Relaxed structures from a DFT study of these cases:
- Sn in place of one Al atom in the top plane of the Al-terminated RuAl(100) surface
- Sn in place of one Al atom 2.8 Å below the Al-terminated RuAl(100) surface
- Sn in place of one Al atom 5.8 Å below the Al-terminated RuAl(100) surface

They can include metastable forms, forms that only their symmetry keeps from distorting, and reference structures, such as a clean host or a free molecule. Many lattices were held, and may come from another functional. Learned potentials proposed many of the starting structures, and made any amorphous part.

A slab (39 Al, 32 Ru and 1 Sn atoms), relaxed in rev-vdW-DF2 with the first 24 atoms held:
72
Lattice="8.4615 0 0 0 8.4615 0 0 0 25.5" pbc="T T F"
Al 0 0 5.5
Al 4.231 0 5.5
Al 2.115 2.115 5.5
Al 6.346 2.115 5.5
Al 0 4.231 5.5
Al 4.231 4.231 5.5
Al 2.115 6.346 5.5
Al 6.346 6.346 5.5
Ru 2.115 0 6.996
Ru 6.346 0 6.996
Ru 0 2.115 6.996
Ru 4.231 2.115 6.996
Ru 2.115 4.231 6.996
Ru 6.346 4.231 6.996
Ru 0 6.346 6.996
Ru 4.231 6.346 6.996
Al 0 0 8.492
Al 4.231 0 8.492
Al 2.115 2.115 8.492
Al 6.346 2.115 8.492
Al 0 4.231 8.492
Al 4.231 4.231 8.492
Al 2.115 6.346 8.492
Al 6.346 6.346 8.492
Ru 2.116 0 9.987
Ru 6.346 0 9.987
Ru 0 2.115 9.986
Ru 4.231 2.115 9.987
Ru 2.116 4.23 9.986
Ru 6.346 4.23 9.986
Ru 0 6.346 9.986
Ru 4.231 6.346 9.987
Al 2.116 2.115 11.476
Al 6.348 2.115 11.476
Al 0.001 4.229 11.475
Al 4.232 4.229 11.475
Al 2.116 6.344 11.476
Al 6.348 6.344 11.476
Al 0.001 8.46 11.475
Al 4.232 8.46 11.476
Ru 0.001 2.112 12.968
Ru 4.232 2.114 12.967
Ru 2.118 4.229 12.968
Ru 6.346 4.229 12.968
Ru 0.001 6.346 12.968
Ru 4.232 6.344 12.967
Ru 2.116 8.46 12.967
Ru 6.348 8.46 12.967
Al 0.002 4.229 14.44
Al 2.123 2.108 14.451
Al 6.341 2.107 14.451
Al 4.232 4.229 14.457
Al 2.123 6.35 14.451
Al 6.341 6.351 14.45
Al 0.001 8.46 14.457
Al 4.232 8.46 14.468
Ru 6.32 -0.001 16.014
Ru 0.001 2.112 15.999
Ru 4.232 2.088 16.014
Ru 2.119 4.229 15.999
Ru 6.346 4.229 15.999
Ru 0.001 6.345 15.999
Ru 4.23 6.372 16.015
Ru 2.142 8.46 16.014
Al 0.002 4.229 17.243
Al 4.232 4.23 17.244
Al 0 8.459 17.244
Al 2.106 2.124 17.262
Al 6.357 2.125 17.262
Al 2.105 6.334 17.262
Al 6.357 6.335 17.26
Sn 4.232 8.459 17.948

A slab (39 Al, 32 Ru and 1 Sn atoms), relaxed in rev-vdW-DF2 with the first 24 atoms held:
72
Lattice="8.4615 0 0 0 8.4615 0 0 0 25.5" pbc="T T F"
Al 0 0 5.5
Al 4.231 0 5.5
Al 2.115 2.115 5.5
Al 6.346 2.115 5.5
Al 0 4.231 5.5
Al 4.231 4.231 5.5
Al 2.115 6.346 5.5
Al 6.346 6.346 5.5
Ru 2.115 0 6.996
Ru 6.346 0 6.996
Ru 0 2.115 6.996
Ru 4.231 2.115 6.996
Ru 2.115 4.231 6.996
Ru 6.346 4.231 6.996
Ru 0 6.346 6.996
Ru 4.231 6.346 6.996
Al 0 0 8.492
Al 4.231 0 8.492
Al 2.115 2.115 8.492
Al 6.346 2.115 8.492
Al 0 4.231 8.492
Al 4.231 4.231 8.492
Al 2.115 6.346 8.492
Al 6.346 6.346 8.492
Ru 2.113 0 9.986
Ru 6.349 0 9.987
Ru 0 2.119 9.987
Ru 4.231 2.118 9.986
Ru 2.112 4.231 9.987
Ru 6.35 4.231 9.987
Ru 0 6.342 9.987
Ru 4.231 6.344 9.987
Al 0 0 11.466
Al 4.231 0 11.453
Al 2.112 2.119 11.479
Al 6.35 2.119 11.479
Al 0 4.231 11.488
Al 4.231 4.231 11.466
Al 2.112 6.342 11.479
Al 6.35 6.343 11.479
Ru 2.08 0 12.968
Ru 6.382 0 12.968
Ru 0 2.112 12.979
Ru 4.231 2.151 12.968
Ru 2.119 4.231 12.98
Ru 6.344 4.231 12.98
Ru 0 6.349 12.98
Ru 4.231 6.311 12.968
Al 0.001 0 14.495
Sn 4.231 0 14.488
Al 2.089 2.142 14.482
Al 6.374 2.142 14.482
Al 0 4.23 14.473
Al 4.231 4.23 14.495
Al 2.089 6.318 14.482
Al 6.373 6.319 14.482
Ru 2.102 -0.001 16.106
Ru 6.361 0 16.106
Ru 0.001 2.113 16.053
Ru 4.231 2.129 16.106
Ru 2.117 4.23 16.053
Ru 6.346 4.23 16.052
Ru 0.001 6.346 16.052
Ru 4.231 6.332 16.106
Al 0 0 17.341
Al 2.101 2.13 17.329
Al 6.362 2.131 17.328
Al 0.001 4.23 17.305
Al 4.231 4.231 17.341
Al 2.1 6.33 17.328
Al 6.363 6.33 17.328
Al 4.232 8.461 17.398

A slab (39 Al, 32 Ru and 1 Sn atoms), relaxed in rev-vdW-DF2 with the first 24 atoms held:
72
Lattice="8.4615 0 0 0 8.4615 0 0 0 25.5" pbc="T T F"
Al 0 0 5.5
Al 4.231 0 5.5
Al 2.115 2.115 5.5
Al 6.346 2.115 5.5
Al 0 4.231 5.5
Al 4.231 4.231 5.5
Al 2.115 6.346 5.5
Al 6.346 6.346 5.5
Ru 2.115 0 6.996
Ru 6.346 0 6.996
Ru 0 2.115 6.996
Ru 4.231 2.115 6.996
Ru 2.115 4.231 6.996
Ru 6.346 4.231 6.996
Ru 0 6.346 6.996
Ru 4.231 6.346 6.996
Al 0 0 8.492
Al 4.231 0 8.492
Al 2.115 2.115 8.492
Al 6.346 2.115 8.492
Al 0 4.231 8.492
Al 4.231 4.231 8.492
Al 2.115 6.346 8.492
Al 6.346 6.346 8.492
Ru 2.153 0 9.982
Ru 6.309 0 9.982
Ru 4.231 2.119 9.999
Ru 0 2.152 9.982
Ru 2.12 4.23 9.999
Ru 6.342 4.23 9.999
Ru 0 6.308 9.982
Ru 4.231 6.342 9.999
Sn 0.001 -0.001 11.511
Al 4.232 -0.001 11.509
Al 2.143 2.142 11.508
Al 6.32 2.142 11.508
Al 0.001 4.23 11.51
Al 4.232 4.23 11.508
Al 2.143 6.319 11.508
Al 6.32 6.319 11.508
Ru 2.153 -0.001 13.042
Ru 0.001 2.15 13.042
Ru 4.232 2.117 13.019
Ru 2.119 4.23 13.018
Ru 6.345 4.23 13.018
Ru 0.001 6.309 13.042
Ru 4.232 6.343 13.017
Ru 6.312 8.461 13.042
Al 2.122 2.119 14.51
Al 6.343 2.119 14.51
Al 0.002 4.229 14.524
Al 4.233 4.229 14.502
Al 2.122 6.34 14.509
Al 6.343 6.341 14.51
Al 0.002 8.46 14.535
Al 4.233 8.46 14.523
Ru 0.003 2.115 16.074
Ru 4.233 2.115 16.071
Ru 2.12 4.229 16.071
Ru 6.348 4.229 16.07
Ru 0.003 6.343 16.074
Ru 4.234 6.343 16.07
Ru 2.119 8.459 16.074
Ru 6.347 8.46 16.074
Al 0.002 -0.001 17.335
Al 2.118 2.114 17.33
Al 6.348 2.115 17.331
Al 0.002 4.23 17.333
Al 4.234 4.229 17.329
Al 2.119 6.344 17.33
Al 6.348 6.344 17.33
Al 4.233 8.46 17.333
